Relaxed structures: I4/mmm Sr2TiO4(001) on Fd-3m Si(100)

5 cells of Sr2TiO4(001) on 5 of Si(100), with [210] along [01-3]; the film is strained by −1.1% and −1.1% in the plane and +0.9% along its normal. The learned potential PET-MAD placed the film on the substrate, for up to three pairs of terminations. DFT then relaxed up to 6 Å on each side of the interface, with the rest of the substrate held and the rest of the film rigid, and the same atoms of each slab alone.

The interface (10 H, 60 O, 85 Si, 30 Sr and 15 Ti atoms), relaxed in r2SCAN+rVV10:
200
Lattice="3.8403 7.6806 0 -7.6806 3.8403 0 0 0 56" pbc="T T F"
H -1.918 1.659 6.98
H -5.758 5.5 6.98
H -1.918 5.5 6.98
H 1.923 5.5 6.98
H -1.918 9.34 6.98
H -5.766 3.691 8.13
H -1.926 3.691 8.13
H -5.766 7.531 8.13
H -1.926 7.531 8.13
H 1.915 7.531 8.13
Si -1.92 2.223 8.354
Si -5.761 6.063 8.354
Si -1.92 6.063 8.354
Si 1.92 6.063 8.354
Si -1.92 9.904 8.354
Si -0.001 1.895 9.645
Si -3.842 5.736 9.645
Si -0.001 5.736 9.645
Si -3.842 9.576 9.645
Si -0.001 9.576 9.645
Si -3.84 3.818 11.001
Si 0 3.818 11.001
Si -3.84 7.658 11.001
Si 0 7.658 11.001
Si -3.84 11.498 11.001
Si -5.761 3.842 12.357
Si -1.921 3.842 12.357
Si 1.92 3.842 12.357
Si -1.921 7.683 12.357
Si 1.92 7.683 12.357
Si -1.92 1.92 13.712
Si -5.76 5.76 13.712
Si -1.92 5.76 13.712
Si 1.92 5.76 13.712
Si -1.92 9.601 13.712
Si -3.84 1.92 15.069
Si 0 1.92 15.069
Si -3.84 5.76 15.069
Si 0 5.76 15.069
Si -3.84 9.601 15.069
Si 0 0 16.427
Si -3.84 3.84 16.427
Si 0 3.84 16.427
Si -3.84 7.681 16.427
Si 0 7.681 16.427
Si -5.76 3.84 17.785
Si -1.92 3.84 17.785
Si 1.92 3.84 17.785
Si -1.92 7.681 17.785
Si 1.92 7.681 17.785
Si -1.92 1.92 19.143
Si -5.76 5.76 19.143
Si -1.92 5.76 19.143
Si 1.92 5.76 19.143
Si -1.92 9.601 19.143
Si -3.84 1.92 20.5
Si 0 1.92 20.5
Si -3.84 5.76 20.5
Si 0 5.76 20.5
Si -3.84 9.601 20.5
Si 0 0 21.858
Si -3.84 3.84 21.858
Si 0 3.84 21.858
Si -3.84 7.681 21.858
Si 0 7.681 21.858
Si -5.76 3.84 23.216
Si -1.92 3.84 23.216
Si 1.92 3.84 23.216
Si -1.92 7.681 23.216
Si 1.92 7.681 23.216
Si -1.92 1.92 24.574
Si -5.76 5.76 24.574
Si -1.92 5.76 24.574
Si 1.92 5.76 24.574
Si -1.92 9.601 24.574
Si 0.002 1.979 25.906
Si -3.832 5.685 25.937
Si 0.007 9.554 25.937
Si -3.836 9.683 25.896
Si -0.023 5.782 25.99
Si -3.823 7.711 27.128
Si -0.008 0.095 27.258
Si -0.051 3.837 27.338
Si -3.849 3.735 27.364
Si -0.041 7.702 27.392
Si -5.699 7.651 28.484
Si -5.816 3.821 28.694
Si 1.945 7.729 28.659
Si -2.044 7.789 28.705
Si -1.897 3.581 28.835
Si -2.85 5.66 29.225
Si 2.416 5.708 29.707
Si -5.107 5.791 29.743
Si -2.93 9.706 29.985
Si -1.209 1.693 30.243
O -2.679 9.769 31.642
O -1.821 1.556 31.831
Sr -1.209 4.202 32.299
Sr -3.547 7.281 32.297
Sr -6.496 4.936 32.371
O -0.876 6.827 32.445
Sr -0.383 9.543 32.4
O 1.354 3.797 32.455
O -3.789 4.445 32.469
Sr 1.705 6.497 32.494
O 3.395 7.614 34.059
Ti 1.459 3.786 34.247
O -4.653 8.822 34.23
O -0.076 2.577 34.334
O -5.48 3.379 34.303
Ti -3.88 4.542 34.279
O -5.034 6.088 34.32
Ti -0.88 6.865 34.297
O 0.721 8.034 34.316
O -2.035 8.445 34.334
O -2.698 2.96 34.404
O 0.293 5.33 34.419
O -2.375 5.707 34.432
Ti -1.573 1.457 34.544
Ti -3.159 9.953 34.545
Sr -1.209 4.233 36.197
Sr -6.477 5.03 36.219
Sr 1.736 6.387 36.231
Sr -3.549 7.168 36.195
Sr -0.446 9.544 36.203
O -1.527 1.353 36.371
O 1.499 3.778 36.393
O -3.937 4.499 36.398
O -0.833 6.931 36.396
O -3.22 10.002 36.362
O -1.221 4.164 38.7
O -6.597 4.932 38.7
O 1.851 6.468 38.7
O -3.525 7.236 38.7
O -0.453 9.54 38.7
Sr -1.604 1.478 38.849
Sr 1.468 3.782 38.849
Sr -3.908 4.55 38.849
Sr -0.836 6.854 38.849
Sr -3.14 9.927 38.849
O -0.069 2.629 40.702
O -2.757 3.013 40.704
O -5.446 3.397 40.702
Ti -1.22 4.166 40.703
Ti -6.597 4.934 40.703
O 0.316 5.317 40.704
O -2.373 5.701 40.702
O -5.061 6.085 40.704
Ti 1.852 6.47 40.703
Ti -3.524 7.238 40.703
O 3.388 7.621 40.704
O 0.699 8.005 40.702
O -1.989 8.389 40.704
O -4.678 8.773 40.702
Ti -0.452 9.542 40.703
Sr -1.604 1.478 42.557
Sr 1.468 3.782 42.557
Sr -3.908 4.55 42.557
Sr -0.836 6.854 42.557
Sr -3.14 9.927 42.557
O -1.221 4.166 42.707
O -6.597 4.934 42.707
O 1.851 6.47 42.707
O -3.525 7.238 42.707
O -0.453 9.542 42.707
O -1.608 1.473 45.039
O 1.464 3.777 45.039
O -3.913 4.545 45.039
O -0.84 6.849 45.039
O -3.145 9.921 45.039
Sr -1.219 4.169 45.185
Sr -6.595 4.937 45.185
Sr 1.853 6.473 45.185
Sr -3.523 7.241 45.185
Sr -0.451 9.545 45.185
O -0.072 2.626 47.05
O -2.76 3.01 47.048
O -5.448 3.394 47.05
O 0.312 5.314 47.048
O -2.376 5.699 47.05
O -5.064 6.082 47.048
O 3.384 7.618 47.048
O 0.696 8.003 47.05
O -1.992 8.386 47.048
O -4.68 8.771 47.05
Ti -1.604 1.479 47.062
Ti 1.468 3.783 47.062
Ti -3.908 4.551 47.062
Ti -0.836 6.855 47.062
Ti -3.14 9.927 47.062
Sr -1.217 4.17 48.862
Sr -6.593 4.938 48.862
Sr 1.855 6.474 48.862
Sr -3.521 7.242 48.862
Sr -0.449 9.546 48.862
O -1.609 1.471 49.017
O 1.463 3.776 49.017
O -3.913 4.544 49.017
O -0.841 6.848 49.017
O -3.145 9.92 49.017

The strained slab of I4/mmm Sr2TiO4(001) alone (60 O, 30 Sr and 15 Ti atoms), relaxed in r2SCAN+rVV10:
105
Lattice="3.8403 7.6806 0 -7.6806 3.8403 0 0 0 30.24" pbc="T T F"
O -1.596 1.487 6.812
O 1.477 3.791 6.812
O -3.9 4.559 6.812
O -0.827 6.864 6.812
O -3.132 9.936 6.812
Sr -1.211 4.179 6.972
Sr -6.587 4.947 6.972
Sr 1.862 6.483 6.972
Sr -3.515 7.251 6.972
Sr -0.442 9.556 6.972
Ti -1.595 1.49 8.771
O -0.059 2.64 8.781
O -2.748 3.024 8.781
O -5.436 3.408 8.781
Ti 1.477 3.794 8.771
Ti -3.899 4.562 8.771
O 0.325 5.328 8.781
O -2.363 5.712 8.781
O -5.052 6.097 8.781
Ti -0.827 6.866 8.771
O 3.397 7.633 8.781
O 0.709 8.017 8.781
O -1.98 8.401 8.781
O -4.667 8.785 8.781
Ti -3.131 9.939 8.771
Sr -1.211 4.179 10.648
Sr -6.587 4.947 10.648
Sr 1.862 6.483 10.648
Sr -3.515 7.251 10.648
Sr -0.442 9.555 10.648
O -1.595 1.488 10.79
O 1.477 3.792 10.79
O -3.899 4.56 10.79
O -0.827 6.864 10.79
O -3.131 9.936 10.79
O -1.211 4.176 13.116
O -6.587 4.944 13.116
O 1.861 6.481 13.116
O -3.515 7.249 13.116
O -0.443 9.553 13.116
Sr -1.594 1.49 13.265
Sr 1.478 3.795 13.265
Sr -3.898 4.563 13.265
Sr -0.826 6.867 13.265
Sr -3.13 9.939 13.265
O -0.059 2.641 15.119
O -2.747 3.025 15.12
O -5.436 3.409 15.119
Ti -1.21 4.178 15.119
Ti -6.587 4.946 15.119
O 0.326 5.329 15.12
O -2.363 5.713 15.119
O -5.051 6.097 15.12
Ti 1.862 6.482 15.119
Ti -3.514 7.25 15.119
O 3.398 7.633 15.12
O 0.709 8.018 15.119
O -1.978 8.401 15.12
O -4.668 8.786 15.119
Ti -0.442 9.554 15.119
Sr -1.594 1.49 16.973
Sr 1.478 3.795 16.973
Sr -3.898 4.563 16.973
Sr -0.826 6.867 16.973
Sr -3.13 9.939 16.973
O -1.211 4.178 17.124
O -6.587 4.946 17.124
O 1.862 6.482 17.124
O -3.515 7.25 17.124
O -0.443 9.555 17.124
O -1.598 1.485 19.455
O 1.474 3.789 19.455
O -3.902 4.557 19.455
O -0.83 6.862 19.455
O -3.135 9.934 19.455
Sr -1.209 4.181 19.602
Sr -6.585 4.949 19.602
Sr 1.863 6.486 19.602
Sr -3.513 7.253 19.602
Sr -0.441 9.558 19.602
Ti -1.594 1.491 21.478
O -0.061 2.639 21.466
O -2.75 3.022 21.464
O -5.438 3.407 21.466
Ti 1.478 3.795 21.478
Ti -3.898 4.563 21.478
O 0.322 5.327 21.464
O -2.366 5.711 21.466
O -5.054 6.095 21.464
Ti -0.826 6.867 21.478
O 3.394 7.631 21.464
O 0.707 8.015 21.466
O -1.982 8.399 21.464
O -4.67 8.783 21.466
Ti -3.13 9.94 21.478
Sr -1.207 4.182 23.278
Sr -6.583 4.95 23.278
Sr 1.865 6.486 23.278
Sr -3.511 7.254 23.278
Sr -0.439 9.558 23.278
O -1.599 1.484 23.433
O 1.473 3.788 23.433
O -3.903 4.556 23.433
O -0.831 6.86 23.433
O -3.135 9.932 23.433
